Relaxed structures from a DFT study of As on N's site at the threading mixed (a+c) dislocation in GaN (P63mc)

They can include metastable forms and reference structures, such as a clean host or a free molecule. Learned potentials proposed many of the starting structures, and made any amorphous part.

The defect in the dipole's cell (AsGa336N335, charge +2), relaxed in r2SCAN:
672
Lattice="19.2073 -19.3712 2.4399 18.9034 19.3712 -3.2153 0 0 10.3674" pbc="T T T"
N 21.718 9.213 -1.76
N 16.986 11.988 -1.797
N 23.352 11.992 -1.77
N 20.193 11.979 -1.712
N 15.627 14.844 -1.594
N 18.801 14.764 -1.566
N 21.961 14.759 -1.589
Ga 28.039 7.452 -1.511
Ga 13.7 10.106 -1.547
Ga 26.454 10.163 -1.367
N 20.671 17.538 -1.361
N 17.511 17.581 -1.307
Ga 24.913 7.426 -1.201
Ga 16.914 10.097 -1.237
Ga 23.31 10.156 -1.164
Ga 15.404 12.933 -1.204
Ga 24.954 12.915 -1.167
Ga 26.613 4.723 -1.136
Ga 18.554 7.339 -1.13
Ga 21.76 7.385 -1.079
Ga 20.132 10.124 -1.118
Ga 18.619 12.89 -1.056
Ga 23.501 4.653 -0.95
Ga 21.803 12.903 -1.049
Ga 20.33 4.61 -0.921
Ga 20.428 15.676 -0.865
Ga 28.589 2.101 -0.801
Ga 17.283 15.709 -0.85
Ga 22.282 1.871 -0.661
Ga 25.432 1.937 -0.726
Ga 19.128 1.822 -0.643
Ga 19.148 18.468 -0.621
Ga 30.313 -0.486 -0.472
Ga 35.384 1.016 -0.53
Ga 32.219 1.278 -0.541
Ga 27.267 -0.736 -0.408
N 32.567 4.778 -0.371
N 7.086 4.64 -0.278
Ga 29.148 -3.319 -0.059
Ga 12.85 0.537 -0.13
Ga 34.175 3.8 -0.08
N 10.358 4.573 -0.114
N 8.86 7.389 -0.082
Ga 9.891 0.841 0.038
Ga 3.595 0.926 0.092
Ga 6.749 0.914 0.059
N 10.524 10.191 0.054
N 12.12 7.316 0.211
Ga 16.771 -3.8 0.296
Ga 5.453 3.697 0.277
Ga 8.66 3.662 0.335
N 29.546 4.807 0.261
N 13.721 4.401 0.398
Ga 7.205 6.463 0.444
N 27.975 7.475 0.428
N 13.743 10.137 0.426
Ga 11.931 3.566 0.556
Ga 10.426 6.403 0.631
N 15.337 7.266 0.597
N 26.405 10.186 0.576
Ga 31.347 -6.394 0.698
N 12.196 -4.774 0.718
Ga 31.181 4.108 0.716
N 24.89 7.42 0.744
N 16.928 10.115 0.73
Ga 15.387 -6.588 0.819
N 26.589 4.693 0.805
N 18.569 7.327 0.833
N 20.123 10.133 0.838
N 23.282 10.168 0.786
N 24.902 12.949 0.781
N 15.414 12.968 0.763
N 10.641 -7.439 0.881
N 17.128 4.499 0.921
Ga 29.6 6.617 0.879
N 21.76 7.375 0.874
Ga 12.079 9.181 0.854
N 18.597 12.917 0.904
N 21.765 12.93 0.904
N 20.358 4.58 1.038
N 23.516 4.626 1
Ga 13.677 6.272 1.016
N 28.653 2.016 1.148
Ga 28.018 9.279 1.06
Ga 13.774 11.966 1.085
N 17.196 15.73 1.109
N 20.363 15.71 1.089
N 7.556 -7.389 1.243
Ga 13.836 -4.062 1.173
N 33.604 -1.559 1.208
N 25.481 1.886 1.232
Ga 15.302 9.135 1.21
Ga 12.272 -6.584 1.328
N 9.231 -4.668 1.271
N 16.005 1.636 1.339
N 19.158 1.779 1.315
N 22.318 1.836 1.296
Ga 26.5 6.538 1.309
Ga 24.884 9.249 1.347
N 19.078 18.5 1.331
N 30.321 -0.514 1.442
N 35.407 1.062 1.425
N 32.269 1.333 1.394
Ga 28.186 3.845 1.398
Ga 16.962 6.383 1.409
Ga 18.529 9.185 1.43
Ga 16.98 11.956 1.422
Ga 10.691 -9.239 1.497
N 6.179 -4.609 1.516
Ga 33.393 -3.415 1.542
N 27.33 -0.818 1.535
Ga 23.372 6.481 1.517
Ga 21.729 9.22 1.472
Ga 20.189 11.966 1.515
Ga 23.358 11.989 1.465
N 11.205 -1.986 1.562
N 21.054 -0.963 1.622
N 24.206 -0.916 1.57
Ga 15.601 3.504 1.578
Ga 20.195 6.444 1.551
Ga 21.945 14.744 1.642
Ga 15.569 14.783 1.587
N 8.073 -1.849 1.696
N 14.757 -1.364 1.691
N 17.886 -1.057 1.698
Ga 18.806 3.647 1.733
Ga 25.126 3.743 1.665
Ga 18.777 14.735 1.658
Ga 9.169 -6.504 1.783
Ga 10.834 -3.823 1.848
N 29.319 -3.498 1.833
N 4.922 -1.831 1.794
N 12.831 0.569 1.798
Ga 21.99 3.699 1.752
N 22.98 -3.708 1.88
N 26.149 -3.664 1.869
Ga 35.242 -0.789 1.908
N 34.145 3.872 1.852
Ga 17.489 17.549 1.915
Ga 20.646 17.519 1.867
N 19.841 -3.75 1.982
Ga 32.124 -0.559 1.988
N 3.616 0.946 2.045
N 6.772 0.942 2.012
N 9.906 0.884 1.988
Ga 20.79 0.911 2.048
Ga 23.95 0.959 2.003
Ga 27.141 1.063 1.953
Ga 30.382 1.536 2.049
N 23.079 -14.723 2.137
N 21.604 -6.49 2.147
N 24.794 -6.463 2.101
Ga 7.784 -3.707 2.148
Ga 17.66 0.828 2.085
N 19.913 -14.715 2.218
N 24.827 -11.971 2.238
N 23.259 -9.229 2.229
N 28.041 -6.412 2.218
N 16.751 -3.883 2.231
Ga 29.011 -1.637 2.233
Ga 14.651 0.574 2.24
Ga 33.876 2.027 2.192
N 5.475 3.719 2.234
N 21.63 -11.98 2.267
N 20.084 -9.25 2.341
N 26.479 -9.204 2.274
N 18.458 -6.541 2.347
Ga 4.667 -3.689 2.29
Ga 22.679 -1.836 2.328
Ga 25.836 -1.776 2.286
N 8.692 3.699 2.297
N 16.79 -14.655 2.414
N 18.473 -11.969 2.436
Ga 19.53 -1.885 2.406
Ga 12.881 -1.408 2.401
Ga 9.719 -1.002 2.392
N 7.223 6.477 2.403
Ga 16.378 -2.038 2.514
Ga 3.389 -0.916 2.538
Ga 6.546 -0.928 2.474
N 11.97 3.598 2.517
N 31.055 3.746 2.527
Ga 19.645 -18.435 2.596
N 16.928 -9.259 2.609
Ga 21.449 -4.626 2.642
Ga 24.597 -4.588 2.581
Ga 27.841 -4.494 2.583
N 10.462 6.424 2.597
N 31.388 -6.328 2.713
Ga 11.571 1.697 2.715
Ga 8.398 1.817 2.735
Ga 5.234 1.853 2.736
Ga 21.49 -15.675 2.754
N 15.331 -11.939 2.754
Ga 23.212 -7.376 2.796
Ga 26.412 -7.333 2.823
N 15.328 -6.56 2.757
Ga 18.363 -4.688 2.83
Ga 2.078 1.858 2.781
N 29.541 6.541 2.816
N 12.113 9.183 2.829
Ga 18.354 -15.656 2.881
Ga 23.222 -12.906 2.852
Ga 21.686 -10.153 2.921
Ga 24.861 -10.13 2.88
Ga 20.07 -7.413 2.923
Ga 7.103 4.606 2.945
Ga 32.667 4.684 2.881
Ga 20.064 -12.91 2.952
Ga 28.068 -10.128 2.997
N 13.781 -9.241 3.005
N 13.716 -3.772 2.99
N 13.735 6.29 2.994
N 27.968 9.244 3
Ga 18.543 -10.16 3.111
Ga 29.645 -7.299 3.054
Ga 10.363 4.522 3.099
Ga 8.834 7.351 3.136
N 13.759 12.011 3.053
Ga 16.939 -12.877 3.191
N 12.2 -11.894 3.198
Ga 16.954 -7.441 3.219
N 15.322 9.152 3.182
N 12.209 -6.526 3.267
Ga 15.303 -4.721 3.312
N 28.095 3.738 3.34
N 26.446 6.487 3.253
N 24.854 9.231 3.293
Ga 10.442 10.114 3.271
Ga 15.406 -10.141 3.443
N 10.633 -9.206 3.437
N 16.984 6.372 3.374
Ga 12.077 7.273 3.421
N 18.533 9.192 3.391
N 21.717 9.213 3.424
N 16.97 11.993 3.389
N 23.349 11.992 3.414
N 33.216 -3.547 3.463
N 15.535 3.518 3.515
Ga 29.685 4.754 3.504
N 20.182 6.425 3.508
N 23.338 6.448 3.466
N 20.187 11.98 3.473
Ga 13.827 -12.795 3.597
Ga 31.645 -4.627 3.593
N 25.065 3.685 3.61
Ga 13.75 4.402 3.633
Ga 13.69 10.104 3.646
N 15.539 14.843 3.579
N 18.785 14.759 3.618
N 21.955 14.759 3.595
Ga 13.833 -7.444 3.662
N 9.105 -6.461 3.726
N 18.764 3.619 3.69
N 21.942 3.657 3.705
Ga 28.037 7.453 3.673
N 10.734 -3.735 3.783
Ga 15.301 7.263 3.81
Ga 26.453 10.164 3.817
N 20.663 17.537 3.822
Ga 12.262 -10.103 3.866
N 35.145 -0.817 3.856
N 32.114 -0.606 3.925
N 27.085 0.992 3.911
Ga 16.909 10.099 3.947
N 17.497 17.574 3.872
Ga 12.347 -4.726 3.965
N 17.612 0.788 4.034
N 20.74 0.862 4.001
N 23.895 0.904 3.959
N 30.309 1.342 3.984
Ga 26.614 4.719 4.048
Ga 24.913 7.425 3.982
Ga 23.309 10.155 4.02
Ga 15.373 12.923 3.973
Ga 24.953 12.915 4.017
Ga 10.708 -7.415 4.126
N 7.71 -3.655 4.093
N 33.856 2.083 4.14
Ga 17.081 4.545 4.135
Ga 18.553 7.34 4.054
Ga 21.76 7.384 4.104
Ga 20.13 10.124 4.066
Ga 18.61 12.886 4.131
Ga 21.8 12.903 4.135
N 4.601 -3.647 4.239
N 25.791 -1.837 4.242
N 28.95 -1.737 4.198
N 14.612 0.548 4.172
Ga 23.503 4.65 4.233
N 22.631 -1.888 4.281
N 12.822 -1.325 4.336
Ga 20.331 4.61 4.263
Ga 17.277 15.708 4.329
Ga 20.423 15.675 4.319
N 19.48 -1.94 4.359
Ga 33.508 -1.723 4.42
N 6.479 -0.879 4.429
N 9.654 -0.946 4.35
Ga 28.599 2.091 4.386
N 19.661 -18.413 4.55
Ga 7.584 -7.386 4.485
Ga 9.262 -4.691 4.516
N 24.558 -4.632 4.537
N 16.375 -2.117 4.464
N 3.323 -0.877 4.491
Ga 19.129 1.822 4.54
Ga 22.285 1.87 4.522
Ga 25.442 1.925 4.457
N 21.394 -4.67 4.592
N 27.775 -4.574 4.565
Ga 35.37 0.997 4.645
Ga 32.219 1.252 4.637
Ga 15.98 1.71 4.562
Ga 19.142 18.466 4.564
N 21.503 -15.656 4.706
Ga 30.313 -0.52 4.699
N 11.505 1.79 4.673
N 2.018 1.893 4.733
N 5.184 1.894 4.69
N 8.355 1.869 4.691
N 18.355 -15.627 4.828
N 23.228 -12.892 4.806
N 24.862 -10.13 4.838
N 23.188 -7.396 4.75
N 26.407 -7.359 4.788
N 18.283 -4.747 4.774
Ga 6.174 -4.623 4.753
Ga 11.152 -2.073 4.797
Ga 21.026 -0.923 4.849
Ga 24.175 -0.878 4.798
Ga 27.302 -0.782 4.757
N 32.577 4.787 4.813
N 20.053 -12.898 4.9
N 21.668 -10.154 4.871
N 20.022 -7.436 4.869
Ga 8.042 -1.882 4.924
Ga 14.727 -1.285 4.93
Ga 17.864 -0.996 4.922
N 7.085 4.639 4.906
N 28.078 -10.147 4.962
N 29.637 -7.389 5.015
Ga 4.896 -1.851 5.024
N 16.905 -12.86 5.131
N 18.505 -10.164 5.055
Ga 22.945 -3.674 5.107
Ga 26.1 -3.627 5.073
Ga 29.223 -3.472 5.127
Ga 12.85 0.537 5.054
Ga 34.175 3.793 5.101
N 10.359 4.575 5.07
N 8.857 7.386 5.103
N 16.883 -7.476 5.161
N 15.183 -4.816 5.248
Ga 19.823 -3.71 5.216
Ga 9.891 0.842 5.222
Ga 6.749 0.914 5.243
N 10.503 10.188 5.246
Ga 18.141 -17.476 5.315
Ga 24.759 -6.437 5.327
Ga 3.593 0.925 5.276
Ga 23.115 -14.748 5.368
N 15.347 -10.165 5.384
Ga 21.594 -6.464 5.379
Ga 27.97 -6.398 5.424
N 31.006 -4.581 5.371
N 29.542 4.815 5.442
N 12.12 7.324 5.395
Ga 19.968 -14.743 5.455
N 13.754 -12.851 5.536
Ga 21.657 -11.988 5.501
Ga 24.831 -11.983 5.465
Ga 23.257 -9.22 5.459
Ga 26.448 -9.208 5.494
Ga 16.771 -3.8 5.479
Ga 5.452 3.697 5.462
Ga 8.66 3.662 5.519
Ga 20.106 -9.239 5.578
N 13.756 -7.483 5.601
Ga 18.476 -6.512 5.588
N 13.721 4.406 5.582
Ga 7.203 6.462 5.63
N 27.973 7.477 5.612
N 13.719 10.194 5.616
Ga 16.864 -14.696 5.657
Ga 18.523 -11.982 5.676
Ga 11.931 3.568 5.74
N 12.198 -10.138 5.805
Ga 31.222 -6.597 5.791
Ga 10.426 6.405 5.815
N 15.329 7.282 5.781
N 26.404 10.187 5.76
Ga 16.973 -9.268 5.851
N 12.195 -4.774 5.902
Ga 31.183 4.13 5.885
N 24.888 7.421 5.927
N 16.923 10.122 5.911
N 15.391 12.986 5.941
Ga 15.394 -11.972 5.996
Ga 15.386 -6.587 6.002
N 26.588 4.696 5.988
N 18.566 7.33 6.016
Ga 12.076 9.192 6.039
N 20.12 10.135 6.022
N 23.281 10.168 5.97
N 24.9 12.949 5.965
N 10.64 -7.439 6.065
N 17.125 4.504 6.104
Ga 29.599 6.623 6.063
N 21.758 7.377 6.057
N 18.587 12.92 6.089
N 21.761 12.931 6.088
Ga 13.837 -9.268 6.249
N 20.356 4.582 6.221
N 23.514 4.628 6.183
Ga 13.675 6.278 6.201
Ga 28.017 9.281 6.244
N 28.66 2.019 6.335
Ga 13.72 12.051 6.291
N 17.192 15.739 6.279
N 20.362 15.711 6.271
Ga 12.268 -11.929 6.442
N 7.554 -7.388 6.427
Ga 13.836 -4.062 6.357
N 33.53 -1.675 6.4
N 25.477 1.89 6.413
Ga 15.289 9.158 6.393
Ga 12.272 -6.584 6.512
N 9.23 -4.667 6.455
N 16.004 1.638 6.522
N 19.156 1.782 6.498
N 22.316 1.838 6.478
Ga 26.499 6.54 6.493
Ga 24.883 9.25 6.531
N 19.083 18.502 6.515
N 30.313 -0.544 6.614
N 35.39 1.041 6.6
N 32.272 1.308 6.576
Ga 28.186 3.85 6.579
Ga 16.958 6.391 6.592
Ga 18.525 9.188 6.614
Ga 16.965 11.959 6.605
Ga 23.356 11.989 6.648
Ga 10.69 -9.238 6.68
N 6.176 -4.609 6.7
N 11.204 -1.986 6.746
N 27.309 -0.812 6.702
Ga 20.193 6.446 6.735
Ga 23.37 6.482 6.7
Ga 21.727 9.221 6.655
Ga 20.184 11.968 6.699
N 21.05 -0.961 6.805
N 24.197 -0.912 6.752
Ga 15.601 3.506 6.761
Ga 25.124 3.747 6.846
Ga 18.777 14.74 6.845
Ga 21.944 14.744 6.827
Ga 15.601 14.765 6.831
Ga 33.456 -3.465 6.93
N 8.071 -1.848 6.88
N 14.756 -1.363 6.875
N 17.884 -1.056 6.882
Ga 18.805 3.65 6.916
Ga 21.988 3.701 6.935
Ga 9.168 -6.504 6.967
Ga 10.833 -3.822 7.032
N 26.112 -3.655 7.036
N 4.919 -1.831 6.978
N 12.83 0.569 6.982
N 34.145 3.862 7.034
N 22.966 -3.704 7.061
N 29.175 -3.469 7.096
Ga 35.222 -0.809 7.07
Ga 27.134 1.075 7.126
Ga 20.65 17.52 7.052
Ga 17.495 17.557 7.104
N 19.837 -3.748 7.166
Ga 32.1 -0.566 7.178
N 3.613 0.946 7.229
N 6.771 0.942 7.196
N 9.905 0.885 7.172
Ga 20.788 0.913 7.231
Ga 23.946 0.963 7.186
Ga 30.403 1.589 7.242
N 18.073 -17.451 7.266
N 23.078 -14.724 7.321
N 21.6 -6.489 7.331
N 24.786 -6.46 7.286
Ga 7.783 -3.707 7.332
Ga 17.658 0.829 7.268
N 19.911 -14.718 7.402
N 24.826 -11.972 7.422
N 23.257 -9.23 7.412
N 28.02 -6.397 7.396
Ga 30.712 -4.52 7.352
N 16.75 -3.883 7.415
Ga 28.955 -1.552 7.435
Ga 14.65 0.575 7.423
Ga 33.874 2.018 7.376
N 5.476 3.722 7.418
N 21.629 -11.981 7.451
N 20.083 -9.25 7.525
N 26.474 -9.206 7.457
N 18.457 -6.541 7.531
Ga 4.664 -3.689 7.473
Ga 22.671 -1.833 7.511
Ga 25.816 -1.767 7.47
N 8.692 3.701 7.481
N 16.79 -14.658 7.599
N 18.473 -11.97 7.62
Ga 19.527 -1.883 7.59
Ga 12.88 -1.407 7.585
Ga 9.718 -1.001 7.575
N 7.23 6.487 7.588
N 31.248 -6.332 7.745
Ga 16.377 -2.037 7.698
Ga 3.385 -0.917 7.722
Ga 6.544 -0.927 7.658
N 11.969 3.6 7.701
N 31.053 3.736 7.691
Ga 19.641 -18.438 7.779
N 16.928 -9.258 7.793
Ga 21.44 -4.626 7.826
Ga 24.568 -4.586 7.764
Ga 27.688 -4.513 7.819
N 10.464 6.428 7.781
Ga 21.489 -15.676 7.938
N 15.334 -11.936 7.938
N 15.328 -6.559 7.941
Ga 11.57 1.699 7.899
Ga 8.397 1.819 7.919
Ga 5.233 1.855 7.92
Ga 23.221 -12.907 8.037
Ga 23.207 -7.378 7.981
Ga 26.4 -7.34 8.01
Ga 18.36 -4.687 8.014
Ga 2.075 1.857 7.964
N 29.544 6.538 8
N 12.123 9.188 8.01
Ga 18.351 -15.661 8.064
Ga 20.063 -12.912 8.136
Ga 21.684 -10.154 8.105
Ga 24.857 -10.132 8.066
Ga 20.068 -7.413 8.107
Ga 7.105 4.612 8.129
Ga 32.667 4.674 8.064
Ga 28.059 -10.134 8.19
N 13.781 -9.24 8.189
N 13.716 -3.772 8.174
N 13.736 6.292 8.178
N 27.969 9.243 8.184
Ga 18.543 -10.161 8.295
Ga 29.617 -7.313 8.275
Ga 10.363 4.526 8.283
Ga 8.845 7.368 8.321
N 13.782 12.009 8.267
Ga 16.938 -12.879 8.374
N 12.202 -11.893 8.382
Ga 16.954 -7.441 8.403
N 26.446 6.49 8.436
N 15.331 9.149 8.361
N 12.209 -6.525 8.45
Ga 15.302 -4.721 8.496
N 28.094 3.746 8.52
N 24.855 9.232 8.477
Ga 10.481 10.165 8.458
Ga 15.407 -10.14 8.627
N 10.633 -9.205 8.621
N 16.986 6.371 8.557
N 23.337 6.45 8.65
Ga 12.079 7.279 8.605
N 18.537 9.19 8.575
N 15.535 3.519 8.698
Ga 29.689 4.752 8.69
N 20.183 6.425 8.691
Ga 13.832 -12.789 8.782
Ga 13.833 -7.444 8.845
N 25.062 3.693 8.792
Ga 13.75 4.403 8.816
N 9.104 -6.461 8.91
N 33.185 -3.536 8.864
N 18.764 3.619 8.874
N 21.941 3.658 8.889
Ga 12.262 -10.102 9.05
N 10.733 -3.735 8.967
N 35.174 -0.787 9.013
Ga 15.303 7.263 8.991
Ga 12.347 -4.726 9.148
N 32.11 -0.576 9.104
N 23.89 0.909 9.142
N 27.068 1.016 9.085
N 17.611 0.788 9.217
N 20.738 0.863 9.184
N 30.311 1.371 9.17
Ga 10.708 -7.415 9.31
N 7.709 -3.655 9.276
N 33.864 2.089 9.325
Ga 17.081 4.544 9.319
N 4.6 -3.647 9.423
N 25.784 -1.826 9.426
N 28.9 -1.624 9.367
N 14.612 0.548 9.355
N 19.478 -1.94 9.543
N 22.627 -1.888 9.465
N 12.822 -1.325 9.519
N 9.654 -0.946 9.534
N 16.375 -2.117 9.647
Ga 33.549 -1.607 9.641
N 6.48 -0.879 9.612
N 19.656 -18.416 9.733
Ga 7.583 -7.385 9.668
Ga 9.262 -4.691 9.7
N 24.56 -4.626 9.721
N 3.325 -0.876 9.674
Ga 15.98 1.71 9.746
N 21.395 -4.67 9.776
N 27.774 -4.542 9.761
N 21.502 -15.656 9.89
N 23.196 -7.393 9.935
Ga 6.174 -4.623 9.937
N 11.504 1.789 9.857
N 2.021 1.894 9.916
N 5.185 1.894 9.873
N 8.355 1.869 9.874
N 18.351 -15.635 10.011
N 23.231 -12.89 9.99
N 24.872 -10.123 10.023
N 26.435 -7.342 9.973
N 18.284 -4.748 9.958
Ga 11.152 -2.073 9.981
Ga 21.024 -0.922 10.034
Ga 24.166 -0.873 9.984
N 20.053 -12.9 10.084
N 21.672 -10.153 10.055
N 20.024 -7.436 10.053
Ga 8.042 -1.882 10.108
Ga 14.726 -1.285 10.113
Ga 17.863 -0.996 10.106
N 18.506 -10.165 10.239
N 28.102 -10.117 10.153
N 29.728 -7.291 10.249
As 31.667 -4.025 10.196
Ga 4.897 -1.851 10.207
N 16.904 -12.864 10.315
N 16.884 -7.477 10.345
Ga 22.944 -3.672 10.295
Ga 26.086 -3.611 10.287
N 15.184 -4.816 10.432
Ga 19.823 -3.71 10.401
Ga 18.133 -17.486 10.495
Ga 24.771 -6.434 10.511
Ga 19.965 -14.746 10.637
Ga 23.116 -14.747 10.551
Ga 24.835 -11.978 10.649
N 15.347 -10.168 10.568
Ga 23.261 -9.218 10.643
Ga 21.598 -6.464 10.564
Ga 28.005 -6.37 10.626
N 13.753 -12.858 10.721
Ga 21.658 -11.988 10.685
Ga 26.461 -9.194 10.682
Ga 16.862 -14.7 10.84
Ga 20.107 -9.24 10.762
N 13.756 -7.483 10.785
Ga 18.477 -6.513 10.772
Ga 18.522 -11.984 10.86
N 12.198 -10.14 10.988
Ga 16.973 -9.269 11.035
Ga 15.393 -11.976 11.181
Ga 13.838 -9.269 11.433
Ga 12.269 -11.93 11.626
N 18.081 -17.443 12.446
